Relaxed structures: amorphous Si90Mg10 oxynitride with 6% N

A learned potential made each cell by melting and quenching, and set its density. DFT then relaxed only the atoms.

A cell of the glass (Mg3N4O49Si26), relaxed in r2SCAN:
82
Lattice="10.536 0 0 0 10.536 0 0 0 10.536" pbc="T T T"
Si 1.975 1.522 0.189
O 6.781 2.956 0.293
O 9.876 9.268 0.313
O 3.106 0.44 0.529
O 0.133 6.685 0.479
O 3.523 6.692 0.636
O 5.823 5.471 0.764
O 8.509 4.895 0.927
Mg 1.917 5.541 0.907
Si 6.976 4.35 1.095
Mg 6.156 9.737 1.096
Si 10.297 8.07 1.265
O 1.832 2.472 1.477
Si 4.442 5.828 1.688
N 3.38 4.586 2.022
O 7.747 10.254 1.975
Si 3.645 0.336 2.133
O 9.059 7.577 2.136
O 1.033 8.489 2.157
O 4.748 9.794 2.308
O 4.164 1.868 2.414
Si 3.047 3.05 2.519
O 6.683 3.967 2.621
O 2.287 0.109 3.018
O 4.929 6.747 2.991
O 10.161 10.452 3.232
Si 1.056 9.675 3.304
Si 8.504 10.315 3.352
Si 8.776 7.422 3.72
N 7.524 6.334 3.87
Si 7.145 4.672 3.99
O 2.56 2.958 4.072
O 8.326 8.9 4.187
O 7.945 0.995 4.295
Si 5.868 6.63 4.312
O 8.268 3.67 4.515
O 10.124 6.965 4.522
O 1.31 8.936 4.721
O 5.776 5.055 4.845
Si 7.977 2.249 5.265
O 5.783 7.81 5.427
Si 0.598 7.744 5.545
Si 2.354 3.464 5.56
O 0.773 3.792 5.682
O 3.207 4.784 5.952
O 6.577 2.572 6.073
O 9.234 2.222 6.272
O 1.644 6.788 6.28
O 7.731 9.683 6.527
O 2.757 2.313 6.697
Si 10.07 3.55 6.672
O 10.278 8.445 6.719
Si 6.594 8.486 6.668
O 9.228 4.949 6.787
Si 2.75 5.889 7.068
N 7.81 7.457 7.444
Si 8.895 8.893 7.359
Si 6.398 3.315 7.514
O 5.513 9.291 7.574
O 6.809 4.886 7.691
Si 8.187 5.788 7.743
O 3.862 6.723 7.804
Si 3.586 2.133 8.057
O 0.137 3.094 8.105
O 4.873 3.111 8.076
O 2.014 4.963 8.232
O 4.013 0.63 8.435
O 7.448 2.481 8.422
O 9.343 9.927 8.525
Si 5.196 10.132 8.922
Si 1.203 3.839 9.033
O 8.974 5.813 9.162
O 2.463 2.568 9.347
Mg 4.29 7.29 9.542
O 6.301 0.528 9.756
Si 9.807 0.043 9.928
Si 7.341 1.8 9.864
O 0.704 0.806 10.047
O 5.041 8.993 10.038
O 8.754 1.2 10.318
N 0.551 4.328 10.447
Si 9.755 5.342 10.5

A cell of the glass (Mg3N2O50Si25), relaxed in r2SCAN:
80
Lattice="10.4461 0 0 0 10.4461 0 0 0 10.4461" pbc="T T T"
O 3.024 4.675 0.074
Si 1.418 4.965 0.2
Si 7.898 8.233 0.237
O 6.458 8.991 0.213
Si 4.621 4.184 0.265
O 0.358 3.737 0.514
O 2.803 1.61 0.879
O 8.368 4.891 1.027
Si 9.539 3.88 1.531
O 1.227 5.95 1.5
O 8.49 8.182 1.729
O 8.692 2.549 1.911
O 4.799 4.173 1.856
Si 2.652 1.569 2.486
O 1.195 8.174 2.598
O 1.623 0.329 2.791
Si 0.814 6.639 2.91
O 4.173 1.145 3.012
O 10.171 4.34 2.968
Mg 6.209 4.881 3.021
Mg 3.297 4.59 3.105
O 7.091 6.506 3.095
N 2.067 2.966 3.186
Si 8.271 7.498 3.162
O 3.507 9.076 3.417
Si 1.9 9.329 3.427
O 7.746 0.815 3.494
Si 8.438 2.26 3.502
O 9.77 6.848 3.606
Si 0.6 3.264 3.931
O 1.808 5.95 4.037
Si 4.353 10.332 4.012
O 9.895 2.129 4.203
O 7.477 3.511 4.154
O 4.697 5.419 4.152
O 5.82 9.769 4.259
O 8.206 8.69 4.352
Si 7.361 10.093 4.531
O 1.439 9.305 4.997
O 3.617 0.35 5.393
O 0.781 3.993 5.363
Si 1.63 5.341 5.64
Si 7.477 4.345 5.696
Si 4.652 5.432 5.746
O 8.109 5.777 5.681
Mg 9.509 7.005 5.704
O 7.534 0.329 5.973
O 3.131 4.891 6.094
Si 2.365 10.063 6.118
O 5.901 4.45 6.191
O 4.714 6.896 6.488
O 8.353 3.307 6.564
N 0.776 6.408 6.591
O 1.404 0.71 6.811
O 3.035 8.978 7.101
Si 7.847 0.162 7.539
O 9.146 9.603 7.512
Si 3.884 7.7 7.634
Si 8.86 2.965 8.048
O 0.029 2.67 8.114
Si 1.094 1.432 8.235
Si 1.214 6.709 8.179
O 6.543 10.007 8.235
O 8.175 1.521 8.352
O 2.825 6.734 8.355
O 0.563 8.122 8.649
O 2.541 1.866 8.802
O 4.867 8.177 8.802
Si 10.069 9.389 8.852
O 8.292 4.169 9.011
O 0.468 0.274 9.186
O 0.795 5.619 9.32
Si 5.56 9.492 9.401
O 4.45 0.162 9.774
O 7.824 6.801 9.878
Si 3.635 1.555 9.96
O 4.719 2.758 9.953
O 8.988 9.185 10
O 5.951 4.995 10.14
Si 7.574 5.198 10.068

A cell of the glass (Mg3N4O49Si26), relaxed in r2SCAN:
82
Lattice="10.536 0 0 0 10.536 0 0 0 10.536" pbc="T T T"
Si 4.07 8.457 0.028
Si 1.004 9.613 0.049
Si 7.527 1.618 0.092
O 8.938 2.068 0.623
Si 2.784 5.904 0.639
O 5.097 9.487 0.692
O 3.919 7.077 0.829
Si 2.458 3.193 0.984
O 0.864 3.585 1.047
O 6.369 1.206 1.182
O 7.036 4.746 1.235
N 1.324 6.319 1.229
O 3.352 4.467 1.375
O 2.881 1.708 1.493
O 0.431 9.391 1.555
Si 0.45 5.095 1.837
O 9.399 5.431 1.843
Si 5.743 10.419 1.841
Si 7.921 5.38 2.454
N 6.969 9.575 2.625
O 4.477 0.241 2.837
O 7.2 6.786 2.862
Si 3.095 1.052 2.974
Si 0.468 9.774 3.13
O 1.744 0.244 3.348
O 0.788 4.582 3.374
Si 6.728 8.152 3.57
O 9.571 10.451 3.589
O 3.207 2.369 3.895
O 8.06 4.624 3.912
Si 7.984 10.176 3.898
O 5.172 8.102 4.085
O 0.726 8.519 4.123
O 7.213 0.917 4.551
O 7.799 8.727 4.708
Si 0.876 4.73 4.941
O 2.917 7.719 5.411
Si 4.281 8.593 5.361
Si 3.283 2.742 5.466
O 2.234 4.029 5.53
Si 8.409 4.285 5.453
O 0.762 6.242 5.46
Si 1.291 7.779 5.451
O 3.777 10.132 5.517
O 10.076 3.872 5.586
Si 6.582 1.712 5.859
O 7.449 3.085 5.902
N 4.838 2.002 5.994
O 2.383 1.651 6.364
O 8.144 5.466 6.524
O 5.313 8.497 6.592
Si 3.802 0.731 6.704
O 0.756 8.504 6.805
Mg 0.357 2.399 6.909
O 7.082 0.784 7.089
O 4.754 6.161 7.425
O 9.013 9.544 7.69
O 3.597 3.866 7.8
Si 5.472 7.555 7.86
O 9.534 1.558 7.995
Si 8.197 6.175 7.999
Si 10.175 8.461 8.005
Si 8.349 0.452 8.071
O 9.592 6.959 8.064
O 3.833 0.355 8.214
O 7.017 7.271 8.167
O 0.835 3.495 8.413
Si 4.272 5.168 8.587
Si 2.293 3.943 8.831
O 4.653 8.148 9.102
O 8.063 5.126 9.237
N 2.815 5.454 9.468
O 0.29 8.716 9.462
O 7.697 0.384 9.557
O 5.476 5.014 9.636
Mg 2.984 0.799 9.846
O 6.828 2.876 9.841
Mg 10.372 2.205 9.899
O 2.736 2.792 9.943
O 1.017 0.621 10.128
Si 6.896 4.445 10.168
O 2.661 9.319 10.52

A cell of the glass (Mg3N2O50Si25), relaxed in r2SCAN:
80
Lattice="10.4461 0 0 0 10.4461 0 0 0 10.4461" pbc="T T T"
Si 7.367 6.231 0.052
Si 5.086 1.458 0.229
O 10.384 3.384 0.341
Si 10.146 5.003 0.495
O 1.04 9.732 0.464
O 9.537 1.062 0.825
O 6.443 5.113 0.757
O 4.774 2.917 0.859
O 7.87 7.523 0.9
Si 3.604 7.041 1.152
O 4.981 7.972 1.232
O 5.109 0.268 1.324
O 3.969 5.456 1.4
Si 5.172 4.39 1.45
Si 0.061 10.416 1.569
Si 5.437 9.285 2.043
O 10.155 5.413 2.094
O 9.585 9.26 2.165
Si 8.246 8.331 2.274
O 1.155 0.566 2.633
O 2.835 7.467 2.568
N 6.942 9.239 2.741
O 5.659 4.078 2.981
O 8.696 7.238 3.39
Si 9.405 5.793 3.494
O 4.509 9.312 3.477
O 8.211 4.691 3.631
Si 3.293 8.26 3.882
Si 6.694 4.531 4.127
Si 1.569 0.279 4.174
O 2.079 9.198 4.425
Mg 6.296 9.818 4.492
O 2.715 1.274 4.796
O 6.174 5.926 4.77
O 0.162 0.532 4.905
O 10.311 5.842 4.861
O 7.822 0.734 5.016
O 5.374 1.076 5.096
O 3.913 7.318 5.059
O 6.731 3.34 5.242
Si 6.737 1.822 5.691
Si 9.324 0.843 5.767
Si 5.127 6.549 5.834
Si 3.918 1.41 5.874
O 9.238 2.378 6.199
O 4.146 2.844 6.54
Si 10.162 6.078 6.495
O 9.317 7.491 6.723
O 5.928 7.705 6.695
O 4.625 5.394 6.801
O 9.333 10.187 6.915
O 3.867 0.223 6.962
O 9.177 4.865 7.021
O 6.774 1.497 7.262
O 1.057 6.205 7.382
Si 9.615 3.355 7.476
Si 4.56 4.009 7.673
Si 9.156 8.78 7.658
O 0.687 3.269 7.815
O 6.065 3.683 8.278
Si 6.254 8.08 8.269
O 7.675 8.872 8.293
Si 3.859 10.173 8.505
Si 7.015 2.407 8.621
Mg 1.707 4.601 8.614
O 2.328 9.605 8.645
O 5.035 9.069 8.716
N 8.686 2.663 8.819
O 3.506 4.144 8.807
O 10.384 8.805 8.777
O 0.408 1.078 9.133
Mg 1.39 7.242 9.108
O 6.512 6.786 9.206
Si 0.933 10.033 9.345
O 4.017 0.967 9.533
O 6.518 1.571 9.913
Si 9.836 2.081 10
O 0.854 5.653 10.074
O 8.738 5.423 10.206
O 2.891 7.38 10.252

A cell of the glass (Mg2N4O48Si26), relaxed in r2SCAN:
80
Lattice="10.4703 0 0 0 10.4703 0 0 0 10.4703" pbc="T T T"
N 4.865 3.281 0.259
O 5.28 9.305 0.392
Si 5.263 4.942 0.478
O 8.633 3.675 0.609
O 3.708 0.858 0.852
O 7.342 7.865 1.02
O 10.046 8.305 0.977
Si 4.114 2.322 1.464
O 9.128 6.041 1.581
Si 6.058 8.663 1.642
Si 8.792 7.583 1.701
O 2.704 3.005 1.865
Si 9.257 4.479 1.854
O 0.352 4.131 1.985
O 5.518 5.242 2.056
O 5.032 7.729 2.483
Si 1.348 3.099 2.702
O 6.722 9.771 2.652
O 5.053 2.195 2.781
O 0.6 1.669 2.875
O 8.44 4.164 3.189
Si 5.001 6.27 3.229
O 8.623 8.074 3.262
O 3.481 5.71 3.609
O 9.006 0.113 3.785
Si 7.877 9.444 3.75
Si 10.214 1.129 4.147
O 1.773 3.721 4.161
Si 5.362 2.239 4.384
Si 8.312 3.513 4.648
Si 3.092 4.51 4.62
O 5.789 6.317 4.614
O 9.481 2.411 4.772
O 6.806 2.956 4.782
O 4.375 3.529 4.907
O 0.852 0.433 5.098
N 5.17 0.824 5.167
O 7.119 9.22 5.219
O 8.607 4.627 5.785
Mg 6.522 7.381 6.037
Si 6.07 10.323 6.076
O 2.914 5.076 6.17
O 10.411 8.855 6.345
Si 1.072 10.022 6.423
Mg 5.127 4.491 6.582
O 2.548 9.338 6.577
O 0.775 6.443 6.837
O 5.206 9.073 6.877
O 8.679 6.975 6.965
Si 8.179 5.39 7.149
O 6.593 5.656 7.146
O 7.071 0.487 7.195
O 0.797 3.838 7.211
O 9.067 2.241 7.303
Si 1.687 5.182 7.262
Si 10.172 7.565 7.271
Si 3.723 8.958 7.631
O 0.812 0.473 7.702
O 4.709 3.341 7.987
Si 10.036 3.288 8.095
Si 7.95 1.407 8.176
O 3.65 7.415 8.151
N 8.945 4.616 8.51
O 2.209 5.41 8.772
O 10.309 7.972 8.825
O 3.476 9.788 8.999
O 8.913 0.405 9.065
Si 0.05 0.719 9.107
N 7.133 2.626 9.072
Si 5.402 2.614 9.195
O 5.254 0.998 9.27
O 0.164 2.355 9.329
Si 3.004 6.652 9.461
Si 7.829 4.042 9.725
O 6.648 5.113 10.083
O 0.748 10.128 10.124
Si 0.564 8.501 10.185
Si 4.402 10.454 10.153
O 1.969 7.646 10.268
O 4.16 6.039 10.407

A cell of the glass (Mg3N2O48Si24), relaxed in r2SCAN:
77
Lattice="10.3114 0 0 0 10.3114 0 0 0 10.3114" pbc="T T T"
O 6.299 5.537 0.043
O 3.684 5.221 0.149
O 0.406 10.194 0.102
O 8.91 5.975 0.205
O 8.105 9.709 0.194
Si 7.714 4.897 0.491
O 9.16 1.757 0.764
Si 2.213 5.091 0.752
Si 9.304 0.156 0.964
Mg 1.989 1.058 0.984
O 5.4 2.982 1.23
Si 4.323 9.18 1.484
O 1.922 6.452 1.556
O 1.991 3.863 1.767
O 3.089 10.094 1.897
O 5.727 9.84 1.964
N 7.676 4.31 2.142
O 4.02 7.82 2.329
O 9.453 9.909 2.432
Si 6.269 3.272 2.566
Si 2.726 6.985 2.834
O 1.582 1.537 2.869
O 6.693 1.779 3.092
Si 1.571 3.115 3.14
Si 6.105 0.28 3.353
Si 8.9 4.541 3.393
O 9.404 6.116 3.435
N 10.302 3.509 3.63
O 5.303 3.973 3.674
O 3.351 5.78 3.663
O 1.498 7.681 3.668
Mg 2.854 0.383 3.817
O 7.303 9.718 4.037
Si 8.907 9.866 3.964
O 4.818 0.239 4.317
O 2.761 3.355 4.258
Si 0.069 7.149 4.297
Si 3.945 4.483 4.403
O 9.244 1.009 4.575
O 9.58 8.541 4.622
O 8.181 3.702 4.666
Si 9.422 2.605 4.83
O 0.44 6.246 5.573
O 2.602 10.049 5.696
Mg 4.521 9.357 5.828
O 4.175 4.893 5.942
O 4.613 7.535 6.041
O 9.965 2.558 6.338
Si 4.044 6.29 6.812
Si 1.049 5.781 6.989
O 1.415 4.212 7.137
Si 2.475 0.148 7.231
O 2.455 6.529 7.232
O 1.958 1.661 7.403
Si 0.787 2.775 7.454
O 4.064 10.194 7.753
O 10.117 6.092 8.006
O 4.843 6.056 8.213
O 1.592 9.478 8.173
O 9.274 9.265 8.289
O 6.502 9.45 8.388
O 8.134 1.269 8.661
O 0.042 2.655 8.893
Si 7.942 9.987 8.9
Si 5.085 9.991 9.043
O 5.062 3.556 9.055
Si 0.363 9.12 9.124
Si 4.982 5.111 9.49
Si 8.909 2.376 9.564
Si 10.239 6.194 9.616
O 5.501 1.073 9.709
O 8.029 3.688 9.752
O 0.46 7.706 9.861
O 1.037 5.074 9.967
O 3.16 2.073 10.246
Si 4.695 2.419 10.164
O 4.456 8.994 10.161
